Relaxed structures: Pnma PbBr2(101) on F-43m CdTe(110)

1 cell of PbBr2(101) on 2 of CdTe(110), with [010] along [1-10]; the film is strained by +4.6% and −2.5% in the plane and −0.9% along its normal. The learned potential PET-MAD placed the film on the substrate, for up to three pairs of terminations. DFT then relaxed up to 6 Å on each side of the interface, with the rest of the substrate held and the rest of the film rigid, and the same atoms of each slab alone.

The interface (24 Br, 20 Cd, 12 Pb and 20 Te atoms), relaxed in r2SCAN+rVV10:
76
Lattice="4.6152 0 0 0 13.0538 0 0 0 53.76" pbc="T T F"
Te 4.613 5.041 6.501
Te 4.613 11.568 6.501
Cd 2.304 3.733 7.308
Cd 2.304 10.26 7.308
Cd 4.614 6.459 8.921
Cd 4.614 12.986 8.921
Te 2.305 1.579 9.05
Te 2.305 8.106 9.05
Cd 2.308 3.264 11.312
Te 0 4.895 11.312
Cd 2.308 9.79 11.312
Te 0 11.422 11.312
Cd 0 0 13.62
Te 2.308 1.632 13.62
Cd 0 6.527 13.62
Te 2.308 8.159 13.62
Cd 2.308 3.264 15.927
Te 0 4.895 15.927
Cd 2.308 9.79 15.927
Te 0 11.422 15.927
Cd 0 0 18.235
Te 2.308 1.632 18.235
Cd 0 6.527 18.235
Te 2.308 8.159 18.235
Cd 2.308 3.264 20.543
Te 0 4.895 20.543
Cd 2.308 9.79 20.543
Te 0 11.422 20.543
Cd 0 0 22.85
Te 2.308 1.632 22.85
Cd 0 6.527 22.85
Te 2.308 8.159 22.85
Te 0.002 4.861 25.107
Cd 2.309 3.195 25.208
Cd 2.31 9.771 25.174
Te 0.002 11.397 25.17
Cd 0 0.375 27.115
Cd 0.003 6.604 27.262
Te 2.308 1.82 27.594
Te 2.311 8.182 27.569
Br 0.001 4.763 29.431
Br 0.005 11.946 29.682
Pb 2.313 10.052 30.159
Br 2.312 1.918 31.261
Br 0.004 8.248 31.25
Pb 2.309 4.821 31.401
Br 2.31 10.923 33.107
Pb 0.001 1.112 33.175
Br 0.002 4.114 33.409
Br 2.308 7.047 33.875
Pb 4.61 9.005 34.134
Br 2.31 1.721 34.98
Br 0.004 12.056 35.667
Pb 2.309 4.796 36.383
Br 0.002 6.748 36.722
Br 2.311 9.631 37.23
Br 0.003 2.975 37.465
Pb 2.314 12.627 37.49
Pb 0.002 8.833 39.242
Br 2.311 5.426 39.273
Br 0.003 11.825 39.509
Br 2.31 1.655 40.014
Pb 0.005 3.6 40.358
Br 2.31 9.4 41.07
Br 0.004 6.681 41.757
Pb 2.304 12.471 42.431
Br 0.002 1.249 42.792
Br 2.313 4.167 43.237
Br 0.004 10.466 43.574
Pb 2.311 7.054 43.66
Pb 0.01 3.396 45.42
Br 2.309 13.026 45.392
Br 0.007 6.272 45.595
Pb 4.611 11.103 46.27
Br 2.307 9.24 46.503
Br 2.317 3.363 47.228

The strained slab of Pnma PbBr2(101) alone (24 Br and 12 Pb atoms), relaxed in r2SCAN+rVV10:
36
Lattice="4.6152 0 0 0 13.0538 0 0 0 32" pbc="T T F"
Br 0.005 5.043 7.138
Br 0.005 12.223 7.876
Pb 2.307 10.357 8.103
Br 2.312 2.136 8.771
Pb 2.312 5.013 8.943
Br 0.006 8.432 8.984
Pb 0.002 1.356 10.703
Br 2.314 10.991 10.8
Br 0.002 4.24 11.133
Br 2.312 7.148 11.584
Pb 0 8.988 11.947
Br 2.311 1.726 12.614
Br 0.005 12.061 13.301
Pb 2.31 4.801 14.017
Br 0.003 6.754 14.356
Br 2.312 9.636 14.864
Br 0.004 2.98 15.099
Pb 2.315 12.632 15.124
Br 2.312 5.431 16.907
Pb 0.003 8.838 16.877
Br 0.004 11.83 17.143
Br 2.311 1.66 17.648
Pb 0.006 3.605 17.992
Br 2.311 9.405 18.704
Br 0.005 6.686 19.391
Pb 2.305 12.476 20.065
Br 0.003 1.254 20.426
Br 2.314 4.172 20.871
Br 0.005 10.471 21.209
Pb 2.312 7.059 21.295
Br 2.31 13.031 23.026
Pb 0.011 3.401 23.054
Br 0.008 6.277 23.23
Pb 4.612 11.108 23.904
Br 2.308 9.245 24.138
Br 2.318 3.368 24.863
